Relaxed structures from a DFT study of interstitial Rh at the 1/2⟨110⟩ edge dislocation in Rh (Fm-3m)

They can include metastable forms and reference structures, such as a clean host or a free molecule. Learned potentials proposed many of the starting structures, and made any amorphous part.

The defect in the dipole's cell (Rh745), relaxed in PBEsol with the first 502 atoms held:
745
Lattice="41.6992 0 0 0.0692 26.1953 2.3156 0 0 9.2623" pbc="T T T"
Rh 36.153 1.019 0.745
Rh 14 1.176 0.719
Rh 38.925 1.153 0.724
Rh 0.006 1.285 0.7
Rh 11.214 1.309 0.691
Rh 2.791 1.379 0.671
Rh 5.601 1.407 0.656
Rh 8.422 1.389 0.664
Rh 22.491 7.32 0.716
Rh 25.157 7.276 0.715
Rh 27.825 7.275 0.715
Rh 30.493 7.317 0.715
Rh 19.832 7.403 0.717
Rh 33.156 7.396 0.716
Rh 17.188 7.516 0.725
Rh 35.806 7.503 0.72
Rh 38.43 7.634 0.739
Rh 33.389 0.894 0.767
Rh 14.578 7.658 0.751
Rh 12.017 7.824 0.811
Rh 41.007 7.792 0.788
Rh 1.848 7.905 0.868
Rh 4.384 7.889 0.949
Rh 9.481 7.899 0.9
Rh 6.939 7.875 0.963
Rh 7.033 3.547 1.344
Rh 12.718 3.399 1.441
Rh 1.308 3.503 1.411
Rh 9.903 3.521 1.391
Rh 4.162 3.551 1.354
Rh 31.953 3.004 1.519
Rh 34.696 3.109 1.502
Rh 37.447 3.234 1.481
Rh 15.493 3.253 1.474
Rh 40.213 3.371 1.452
Rh 21.224 9.548 1.485
Rh 23.859 9.484 1.477
Rh 26.498 9.463 1.474
Rh 29.138 9.481 1.477
Rh 31.776 9.541 1.483
Rh 18.597 9.649 1.496
Rh 34.407 9.638 1.492
Rh 15.987 9.783 1.515
Rh 37.022 9.764 1.509
Rh 13.395 9.936 1.548
Rh 39.62 9.91 1.537
Rh 34.248 16.243 1.51
Rh 36.844 16.389 1.54
Rh 0.509 10.043 1.577
Rh 3.093 10.103 1.615
Rh 5.663 10.103 1.632
Rh 8.229 10.099 1.623
Rh 10.809 10.058 1.59
Rh 39.457 16.518 1.558
Rh 0.388 16.619 1.567
Rh 10.941 16.633 1.568
Rh 3.026 16.684 1.574
Rh 5.665 16.708 1.577
Rh 8.304 16.691 1.575
Rh 5.607 5.671 1.94
Rh 2.731 5.662 2.002
Rh 8.459 5.662 1.965
Rh 11.401 5.601 2.108
Rh 16.992 5.339 2.244
Rh 35.967 5.327 2.25
Rh 14.24 5.472 2.208
Rh 38.702 5.452 2.223
Rh 41.498 5.583 2.156
Rh 30.432 11.698 2.241
Rh 7.062 25.436 2.25
Rh 22.426 5.138 2.272
Rh 25.132 5.09 2.277
Rh 27.836 5.09 2.277
Rh 30.541 5.136 2.273
Rh 19.714 5.225 2.262
Rh 33.25 5.219 2.264
Rh 33.052 11.78 2.257
Rh 35.662 11.901 2.276
Rh 38.263 12.043 2.299
Rh 14.754 12.065 2.305
Rh 12.157 12.201 2.336
Rh 40.862 12.181 2.328
Rh 35.438 18.519 2.309
Rh 38.056 18.652 2.33
Rh 1.667 18.846 2.336
Rh 12.33 18.779 2.334
Rh 40.704 18.763 2.335
Rh 4.334 18.893 2.336
Rh 7.002 18.897 2.336
Rh 9.669 18.858 2.336
Rh 34.92 25 2.33
Rh 37.693 25.135 2.309
Rh 12.598 25.284 2.283
Rh 40.458 25.262 2.287
Rh 1.52 25.368 2.266
Rh 4.286 25.429 2.251
Rh 9.834 25.385 2.261
Rh 1.765 12.274 2.36
Rh 4.365 12.309 2.383
Rh 6.959 12.308 2.386
Rh 9.555 12.281 2.368
Rh 37.538 1.086 3.05
Rh 12.607 1.247 3.021
Rh 40.314 1.221 3.028
Rh 1.398 1.339 3
Rh 4.191 1.401 2.976
Rh 7.014 1.404 2.972
Rh 9.82 1.358 2.991
Rh 23.824 7.293 3.031
Rh 26.491 7.27 3.03
Rh 29.16 7.291 3.031
Rh 21.16 7.357 3.032
Rh 31.826 7.352 3.031
Rh 34.484 7.447 3.033
Rh 18.507 7.456 3.035
Rh 15.878 7.583 3.05
Rh 37.122 7.566 3.042
Rh 34.305 14.039 3.05
Rh 32.009 0.839 3.093
Rh 34.77 0.955 3.071
Rh 13.291 7.742 3.093
Rh 39.725 7.71 3.074
Rh 0.58 7.864 3.14
Rh 36.904 14.182 3.078
Rh 13.514 14.338 3.102
Rh 39.507 14.319 3.099
Rh 0.423 14.427 3.116
Rh 10.9 14.44 3.12
Rh 3.044 14.491 3.131
Rh 5.663 14.512 3.139
Rh 8.281 14.496 3.134
Rh 36.52 20.767 3.131
Rh 39.245 20.887 3.111
Rh 0.26 20.987 3.099
Rh 11.084 21.003 3.098
Rh 2.967 21.057 3.092
Rh 5.671 21.086 3.089
Rh 8.376 21.067 3.091
Rh 3.115 7.908 3.229
Rh 10.748 7.88 3.169
Rh 5.66 7.875 3.282
Rh 8.213 7.888 3.255
Rh 2.727 3.541 3.696
Rh 5.598 3.55 3.658
Rh 8.47 3.543 3.677
Rh 11.318 3.47 3.736
Rh 30.584 2.962 3.841
Rh 33.324 3.054 3.827
Rh 16.875 3.184 3.803
Rh 36.07 3.17 3.808
Rh 14.108 3.325 3.774
Rh 38.828 3.302 3.783
Rh 41.604 3.441 3.75
Rh 22.541 9.511 3.796
Rh 25.179 9.468 3.791
Rh 27.818 9.467 3.79
Rh 30.457 9.506 3.795
Rh 19.909 9.594 3.805
Rh 33.093 9.586 3.803
Rh 17.29 9.713 3.82
Rh 35.717 9.698 3.815
Rh 38.323 9.835 3.837
Rh 14.689 9.859 3.846
Rh 35.545 16.317 3.842
Rh 1.567 23.199 3.843
Rh 9.782 23.215 3.841
Rh 4.304 23.256 3.836
Rh 7.043 23.263 3.835
Rh 12.102 10.006 3.884
Rh 40.914 9.983 3.872
Rh 1.802 10.084 3.913
Rh 4.38 10.106 3.942
Rh 6.945 10.101 3.946
Rh 9.517 10.087 3.924
Rh 38.149 16.457 3.866
Rh 12.256 16.589 3.879
Rh 40.77 16.573 3.879
Rh 1.706 16.656 3.886
Rh 4.346 16.701 3.892
Rh 6.985 16.704 3.892
Rh 9.623 16.667 3.887
Rh 35.018 22.852 3.903
Rh 37.778 22.985 3.877
Rh 12.524 23.124 3.856
Rh 40.526 23.104 3.858
Rh 9.921 5.642 4.338
Rh 4.181 5.672 4.271
Rh 7.027 5.668 4.258
Rh 1.252 5.631 4.398
Rh 15.623 5.404 4.545
Rh 12.839 5.542 4.488
Rh 40.089 5.519 4.515
Rh 23.779 5.109 4.591
Rh 26.484 5.084 4.593
Rh 29.188 5.107 4.591
Rh 21.071 5.178 4.583
Rh 31.895 5.173 4.585
Rh 18.355 5.279 4.57
Rh 34.607 5.27 4.573
Rh 37.33 5.388 4.554
Rh 31.743 11.733 4.564
Rh 34.359 11.836 4.581
Rh 16.052 11.989 4.606
Rh 36.964 11.971 4.602
Rh 13.456 12.138 4.636
Rh 39.562 12.115 4.629
Rh 34.145 18.441 4.602
Rh 36.742 18.589 4.638
Rh 39.378 18.711 4.65
Rh 36.308 25.068 4.635
Rh 39.076 25.2 4.614
Rh 0.14 25.319 4.592
Rh 11.216 25.34 4.587
Rh 2.901 25.405 4.573
Rh 5.673 25.44 4.565
Rh 8.449 25.417 4.569
Rh 0.464 12.235 4.659
Rh 10.856 12.248 4.668
Rh 3.066 12.298 4.689
Rh 5.662 12.311 4.703
Rh 8.256 12.3 4.695
Rh 0.334 18.808 4.651
Rh 11.001 18.823 4.651
Rh 3 18.874 4.652
Rh 5.669 18.9 4.652
Rh 8.336 18.883 4.652
Rh 33.53 24.933 4.658
Rh 0.006 1.285 5.331
Rh 11.214 1.309 5.322
Rh 2.791 1.379 5.302
Rh 5.601 1.407 5.287
Rh 8.422 1.389 5.295
Rh 22.491 7.32 5.347
Rh 25.157 7.276 5.346
Rh 27.825 7.275 5.346
Rh 30.493 7.317 5.347
Rh 19.832 7.403 5.348
Rh 33.156 7.396 5.347
Rh 33.389 0.894 5.398
Rh 36.153 1.019 5.376
Rh 14 1.176 5.35
Rh 38.925 1.153 5.355
Rh 17.188 7.516 5.356
Rh 35.806 7.503 5.351
Rh 38.43 7.634 5.37
Rh 14.578 7.658 5.382
Rh 12.017 7.824 5.443
Rh 41.007 7.792 5.419
Rh 33.005 13.975 5.351
Rh 35.604 14.11 5.38
Rh 38.204 14.253 5.405
Rh 12.208 14.394 5.427
Rh 40.813 14.378 5.423
Rh 1.733 14.465 5.44
Rh 9.59 14.474 5.443
Rh 37.885 20.829 5.435
Rh 40.603 20.94 5.42
Rh 1.614 21.026 5.41
Rh 9.729 21.04 5.409
Rh 12.44 20.958 5.419
Rh 4.32 21.077 5.406
Rh 7.023 21.083 5.405
Rh 1.848 7.905 5.5
Rh 9.481 7.899 5.531
Rh 4.354 14.506 5.452
Rh 6.972 14.509 5.454
Rh 35.145 20.702 5.464
Rh 4.384 7.889 5.58
Rh 6.939 7.875 5.594
Rh 1.308 3.503 6.042
Rh 7.033 3.547 5.975
Rh 9.903 3.521 6.022
Rh 4.162 3.551 5.985
Rh 34.696 3.109 6.133
Rh 37.447 3.234 6.112
Rh 15.493 3.252 6.105
Rh 12.718 3.399 6.072
Rh 40.213 3.371 6.083
Rh 21.224 9.548 6.116
Rh 23.859 9.484 6.108
Rh 26.498 9.463 6.105
Rh 29.138 9.481 6.108
Rh 31.776 9.541 6.114
Rh 18.597 9.649 6.127
Rh 34.407 9.638 6.123
Rh 15.987 9.783 6.147
Rh 37.022 9.764 6.14
Rh 34.248 16.243 6.141
Rh 5.673 23.266 6.15
Rh 31.953 3.004 6.15
Rh 13.395 9.936 6.179
Rh 39.62 9.91 6.169
Rh 0.509 10.043 6.208
Rh 3.093 10.103 6.246
Rh 10.809 10.058 6.221
Rh 36.844 16.389 6.171
Rh 39.457 16.518 6.189
Rh 0.388 16.619 6.198
Rh 10.941 16.633 6.199
Rh 3.026 16.684 6.205
Rh 5.665 16.708 6.208
Rh 8.304 16.691 6.206
Rh 36.4 22.92 6.205
Rh 39.153 23.047 6.183
Rh 0.198 23.155 6.166
Rh 2.935 23.233 6.154
Rh 8.413 23.245 6.153
Rh 11.152 23.174 6.163
Rh 5.663 10.103 6.263
Rh 8.229 10.099 6.254
Rh 2.731 5.662 6.633
Rh 5.607 5.671 6.571
Rh 8.459 5.662 6.597
Rh 11.401 5.601 6.739
Rh 14.24 5.472 6.839
Rh 41.498 5.583 6.787
Rh 22.426 5.138 6.903
Rh 25.132 5.09 6.908
Rh 27.836 5.09 6.908
Rh 30.541 5.136 6.904
Rh 19.714 5.225 6.893
Rh 33.25 5.219 6.895
Rh 16.992 5.339 6.875
Rh 35.967 5.327 6.881
Rh 38.702 5.452 6.854
Rh 30.432 11.698 6.872
Rh 33.052 11.78 6.888
Rh 35.662 11.901 6.907
Rh 38.263 12.043 6.93
Rh 14.754 12.065 6.936
Rh 35.438 18.519 6.94
Rh 37.693 25.135 6.94
Rh 12.598 25.284 6.914
Rh 40.458 25.262 6.919
Rh 1.52 25.368 6.897
Rh 4.286 25.429 6.883
Rh 7.062 25.436 6.881
Rh 9.834 25.385 6.892
Rh 12.157 12.201 6.967
Rh 40.862 12.181 6.959
Rh 1.765 12.274 6.991
Rh 4.365 12.309 7.014
Rh 6.959 12.308 7.017
Rh 9.555 12.281 6.999
Rh 38.056 18.652 6.961
Rh 1.667 18.846 6.967
Rh 12.33 18.779 6.965
Rh 40.704 18.763 6.967
Rh 4.334 18.893 6.967
Rh 7.002 18.897 6.967
Rh 9.669 18.858 6.967
Rh 34.92 25 6.961
Rh 1.398 1.339 7.631
Rh 4.191 1.401 7.607
Rh 7.014 1.404 7.603
Rh 9.82 1.358 7.622
Rh 32.009 0.839 7.724
Rh 34.77 0.955 7.702
Rh 37.538 1.086 7.681
Rh 12.607 1.247 7.652
Rh 40.314 1.221 7.659
Rh 23.824 7.293 7.662
Rh 26.491 7.27 7.661
Rh 29.16 7.291 7.662
Rh 21.16 7.357 7.663
Rh 31.826 7.352 7.662
Rh 34.484 7.447 7.663
Rh 18.507 7.456 7.666
Rh 15.878 7.583 7.681
Rh 37.122 7.566 7.673
Rh 13.291 7.742 7.723
Rh 39.725 7.71 7.705
Rh 34.305 14.039 7.682
Rh 36.904 14.182 7.709
Rh 13.514 14.338 7.733
Rh 39.507 14.319 7.73
Rh 0.423 14.427 7.747
Rh 39.245 20.887 7.742
Rh 0.26 20.987 7.73
Rh 11.084 21.003 7.729
Rh 2.967 21.057 7.723
Rh 5.671 21.086 7.721
Rh 8.376 21.067 7.722
Rh 0.58 7.864 7.771
Rh 10.748 7.88 7.8
Rh 10.9 14.44 7.751
Rh 3.044 14.491 7.762
Rh 5.663 14.512 7.77
Rh 8.281 14.496 7.765
Rh 36.52 20.767 7.763
Rh 3.115 7.909 7.86
Rh 5.66 7.875 7.913
Rh 8.213 7.888 7.885
Rh 2.727 3.541 8.327
Rh 5.598 3.55 8.288
Rh 8.47 3.543 8.308
Rh 16.874 3.183 8.434
Rh 36.07 3.17 8.439
Rh 14.108 3.325 8.405
Rh 38.828 3.302 8.414
Rh 41.604 3.441 8.381
Rh 11.318 3.469 8.366
Rh 22.541 9.511 8.427
Rh 25.179 9.468 8.421
Rh 27.818 9.467 8.421
Rh 30.457 9.506 8.426
Rh 19.909 9.594 8.436
Rh 33.093 9.586 8.434
Rh 35.717 9.698 8.446
Rh 30.584 2.962 8.472
Rh 33.324 3.054 8.457
Rh 17.29 9.713 8.451
Rh 38.323 9.835 8.468
Rh 14.689 9.859 8.477
Rh 12.102 10.006 8.515
Rh 40.914 9.983 8.503
Rh 1.802 10.084 8.544
Rh 35.545 16.317 8.473
Rh 38.149 16.457 8.497
Rh 12.256 16.589 8.51
Rh 40.77 16.573 8.51
Rh 1.706 16.656 8.517
Rh 4.346 16.701 8.523
Rh 6.985 16.704 8.523
Rh 9.623 16.667 8.518
Rh 35.018 22.852 8.534
Rh 37.778 22.985 8.508
Rh 12.524 23.124 8.487
Rh 40.526 23.104 8.489
Rh 1.567 23.199 8.474
Rh 9.782 23.215 8.472
Rh 4.304 23.256 8.467
Rh 7.043 23.263 8.466
Rh 4.38 10.106 8.573
Rh 6.945 10.101 8.577
Rh 9.517 10.087 8.555
Rh 4.181 5.672 8.902
Rh 7.027 5.668 8.889
Rh 1.251 5.631 9.029
Rh 9.921 5.642 8.969
Rh 12.839 5.542 9.119
Rh 40.089 5.519 9.145
Rh 23.779 5.109 9.221
Rh 26.484 5.084 9.224
Rh 29.188 5.107 9.222
Rh 21.071 5.178 9.214
Rh 31.895 5.173 9.216
Rh 18.355 5.279 9.201
Rh 34.607 5.27 9.204
Rh 15.623 5.404 9.176
Rh 37.33 5.388 9.185
Rh 31.743 11.733 9.195
Rh 34.359 11.836 9.212
Rh 16.052 11.989 9.237
Rh 36.964 11.971 9.233
Rh 34.145 18.441 9.233
Rh 39.076 25.2 9.245
Rh 0.14 25.319 9.223
Rh 11.216 25.34 9.218
Rh 2.901 25.405 9.204
Rh 5.673 25.44 9.196
Rh 8.449 25.417 9.2
Rh 13.456 12.138 9.266
Rh 39.562 12.115 9.259
Rh 0.464 12.235 9.29
Rh 10.856 12.248 9.299
Rh 3.066 12.298 9.32
Rh 5.662 12.311 9.334
Rh 8.256 12.3 9.326
Rh 36.742 18.589 9.269
Rh 39.378 18.711 9.28
Rh 0.334 18.808 9.282
Rh 11.001 18.823 9.282
Rh 3 18.874 9.282
Rh 5.669 18.9 9.283
Rh 8.336 18.883 9.282
Rh 33.53 24.933 9.288
Rh 36.308 25.068 9.266
Rh 33.005 13.975 9.982
Rh 35.604 14.11 10.011
Rh 38.204 14.253 10.035
Rh 1.614 21.026 10.041
Rh 9.729 21.04 10.04
Rh 12.44 20.958 10.05
Rh 4.32 21.078 10.036
Rh 7.023 21.083 10.036
Rh 12.208 14.394 10.057
Rh 40.813 14.378 10.054
Rh 1.733 14.465 10.071
Rh 4.354 14.506 10.083
Rh 6.972 14.509 10.085
Rh 9.59 14.474 10.074
Rh 35.145 20.702 10.095
Rh 37.885 20.829 10.066
Rh 40.603 20.94 10.051
Rh 36.4 22.92 10.836
Rh 39.153 23.047 10.813
Rh 0.198 23.155 10.796
Rh 2.935 23.233 10.785
Rh 8.413 23.245 10.784
Rh 11.152 23.174 10.794
Rh 5.673 23.266 10.781
Rh 22.328 0.767 0.75
Rh 19.555 0.9 0.738
Rh 16.777 1.044 0.732
Rh 25.097 0.717 0.77
Rh 27.876 0.744 0.784
Rh 30.642 0.808 0.785
Rh 23.744 2.918 1.514
Rh 26.477 2.9 1.521
Rh 29.217 2.937 1.524
Rh 21.01 2.999 1.501
Rh 18.259 3.12 1.49
Rh 23.941 16.049 1.459
Rh 26.508 16.013 1.466
Rh 29.084 16.036 1.466
Rh 21.359 16.116 1.49
Rh 31.663 16.112 1.489
Rh 18.768 16.254 1.512
Rh 16.177 16.401 1.538
Rh 13.566 16.531 1.557
Rh 27.815 11.647 2.239
Rh 25.192 11.651 2.24
Rh 22.724 18.238 2.217
Rh 27.8 18.195 2.209
Rh 30.323 18.248 2.23
Rh 25.249 18.272 2.164
Rh 22.573 11.699 2.25
Rh 19.956 11.788 2.262
Rh 17.351 11.917 2.281
Rh 20.149 18.374 2.253
Rh 32.86 18.366 2.276
Rh 17.569 18.531 2.298
Rh 14.959 18.664 2.319
Rh 23.74 24.748 2.305
Rh 20.928 24.862 2.307
Rh 18.122 25.03 2.304
Rh 15.355 25.166 2.294
Rh 26.598 24.758 2.368
Rh 29.405 24.81 2.378
Rh 32.166 24.888 2.355
Rh 21.585 20.444 2.879
Rh 15.387 1.114 3.041
Rh 26.512 13.817 3.004
Rh 21.308 13.926 3.035
Rh 23.912 13.86 3.007
Rh 29.106 13.851 3.011
Rh 31.707 13.922 3.028
Rh 23.708 0.733 3.079
Rh 26.493 0.731 3.098
Rh 20.944 0.831 3.059
Rh 29.262 0.773 3.102
Rh 18.167 0.972 3.05
Rh 18.709 14.054 3.054
Rh 16.114 14.199 3.078
Rh 19.051 20.646 3.073
Rh 16.422 20.787 3.087
Rh 13.756 20.906 3.096
Rh 33.788 20.636 3.168
Rh 30.99 20.532 3.267
Rh 25.356 20.504 3.443
Rh 28.149 20.461 3.462
Rh 25.11 2.901 3.834
Rh 27.85 2.916 3.841
Rh 22.377 2.952 3.825
Rh 19.636 3.057 3.811
Rh 25.236 16.019 3.767
Rh 27.795 16.022 3.78
Rh 22.654 16.063 3.789
Rh 30.372 16.066 3.793
Rh 20.065 16.182 3.813
Rh 32.955 16.175 3.817
Rh 17.478 16.334 3.844
Rh 14.875 16.47 3.864
Rh 20.773 22.731 3.879
Rh 23.87 22.696 3.896
Rh 32.279 22.729 3.934
Rh 17.982 22.888 3.867
Rh 15.247 23.016 3.859
Rh 26.702 22.626 4.001
Rh 29.508 22.641 3.979
Rh 24.01 18.168 4.522
Rh 29.06 18.214 4.527
Rh 21.46 18.316 4.546
Rh 26.528 18.262 4.482
Rh 26.502 11.643 4.557
Rh 21.264 11.74 4.572
Rh 23.882 11.671 4.56
Rh 29.123 11.667 4.558
Rh 18.653 11.849 4.587
Rh 31.588 18.298 4.571
Rh 18.882 18.465 4.6
Rh 16.273 18.601 4.625
Rh 13.645 18.722 4.641
Rh 22.342 24.781 4.622
Rh 19.522 24.951 4.62
Rh 16.739 25.101 4.616
Rh 13.974 25.229 4.605
Rh 23.148 20.476 4.663
Rh 25.187 24.77 4.684
Rh 28.011 24.786 4.691
Rh 30.782 24.84 4.681
Rh 25.211 13.843 5.32
Rh 27.805 13.837 5.323
Rh 22.609 13.888 5.338
Rh 30.405 13.881 5.335
Rh 25.091 0.709 5.401
Rh 27.88 0.746 5.419
Rh 22.326 0.772 5.384
Rh 30.641 0.808 5.415
Rh 19.558 0.896 5.369
Rh 16.778 1.043 5.362
Rh 20.006 13.987 5.358
Rh 17.411 14.124 5.381
Rh 14.814 14.269 5.404
Rh 20.469 20.57 5.382
Rh 17.756 20.723 5.39
Rh 15.1 20.849 5.406
Rh 32.395 20.581 5.526
Rh 29.593 20.494 5.66
Rh 26.66 20.484 5.793
Rh 23.744 2.92 6.143
Rh 21.007 3 6.133
Rh 18.258 3.12 6.121
Rh 23.944 16.045 6.101
Rh 26.506 16.044 6.088
Rh 29.079 16.041 6.1
Rh 21.357 16.12 6.111
Rh 31.662 16.114 6.121
Rh 18.773 16.261 6.146
Rh 26.477 2.896 6.152
Rh 29.219 2.939 6.158
Rh 16.178 16.403 6.169
Rh 13.567 16.531 6.187
Rh 22.194 22.614 6.183
Rh 19.374 22.812 6.184
Rh 33.656 22.791 6.234
Rh 16.615 22.955 6.178
Rh 13.881 23.075 6.173
Rh 28.099 22.614 6.302
Rh 25.294 22.669 6.263
Rh 30.899 22.683 6.27
Rh 27.79 18.237 6.817
Rh 25.255 18.315 6.812
Rh 27.812 11.65 6.872
Rh 22.572 11.697 6.882
Rh 25.191 11.655 6.872
Rh 19.957 11.791 6.895
Rh 17.351 11.917 6.911
Rh 22.708 18.242 6.859
Rh 30.319 18.246 6.864
Rh 20.161 18.382 6.893
Rh 32.859 18.368 6.907
Rh 17.573 18.533 6.927
Rh 14.959 18.664 6.949
Rh 23.832 20.614 6.876
Rh 20.934 24.861 6.939
Rh 18.126 25.027 6.933
Rh 15.355 25.166 6.926
Rh 23.726 24.721 6.966
Rh 26.618 24.771 7.015
Rh 29.401 24.807 7.004
Rh 32.165 24.888 6.986
Rh 26.505 13.837 7.632
Rh 29.106 13.849 7.641
Rh 23.909 13.855 7.643
Rh 23.712 0.732 7.702
Rh 26.476 0.713 7.725
Rh 20.947 0.826 7.69
Rh 29.264 0.776 7.735
Rh 18.164 0.976 7.682
Rh 15.386 1.113 7.672
Rh 21.308 13.933 7.662
Rh 31.706 13.922 7.659
Rh 18.71 14.06 7.687
Rh 16.114 14.197 7.708
Rh 19.057 20.65 7.67
Rh 16.418 20.786 7.716
Rh 13.757 20.906 7.728
Rh 21.62 20.433 7.79
Rh 33.795 20.636 7.799
Rh 31.005 20.532 7.899
Rh 28.222 20.499 8.02
Rh 25.619 20.383 8.349
Rh 19.636 3.057 8.442
Rh 25.222 16.038 8.404
Rh 27.797 16.019 8.403
Rh 22.653 16.08 8.421
Rh 30.372 16.067 8.424
Rh 20.067 16.185 8.449
Rh 32.954 16.176 8.448
Rh 25.11 2.902 8.463
Rh 27.845 2.91 8.469
Rh 22.378 2.952 8.455
Rh 17.474 16.331 8.474
Rh 14.874 16.47 8.495
Rh 20.757 22.735 8.514
Rh 17.98 22.886 8.496
Rh 15.244 23.017 8.49
Rh 23.726 22.541 8.629
Rh 26.733 22.642 8.616
Rh 29.522 22.657 8.605
Rh 32.281 22.73 8.567
Rh 23.983 18.29 9.136
Rh 26.502 11.646 9.184
Rh 21.264 11.741 9.203
Rh 23.881 11.668 9.192
Rh 29.124 11.665 9.188
Rh 18.653 11.849 9.217
Rh 26.545 18.164 9.159
Rh 29.058 18.233 9.152
Rh 21.444 18.296 9.211
Rh 31.587 18.296 9.203
Rh 18.865 18.46 9.224
Rh 16.739 25.1 9.246
Rh 13.973 25.23 9.236
Rh 16.266 18.599 9.255
Rh 13.645 18.723 9.273
Rh 25.17 24.714 9.288
Rh 22.333 24.776 9.258
Rh 28.022 24.789 9.336
Rh 30.784 24.844 9.314
Rh 19.512 24.955 9.254
Rh 25.209 13.837 9.949
Rh 27.806 13.835 9.951
Rh 22.609 13.894 9.964
Rh 30.406 13.879 9.965
Rh 20.007 13.99 9.992
Rh 17.409 14.12 10.011
Rh 14.813 14.268 10.036
Rh 20.374 20.572 9.972
Rh 17.749 20.721 10.02
Rh 15.103 20.85 10.039
Rh 32.396 20.579 10.156
Rh 29.578 20.504 10.296
Rh 26.846 20.426 10.475
Rh 23.751 20.497 10.48
Rh 22.211 22.61 10.839
Rh 19.371 22.82 10.828
Rh 16.612 22.955 10.809
Rh 13.881 23.074 10.803
Rh 25.284 22.57 10.903
Rh 30.9 22.683 10.905
Rh 33.657 22.79 10.865
Rh 28.112 22.63 10.951
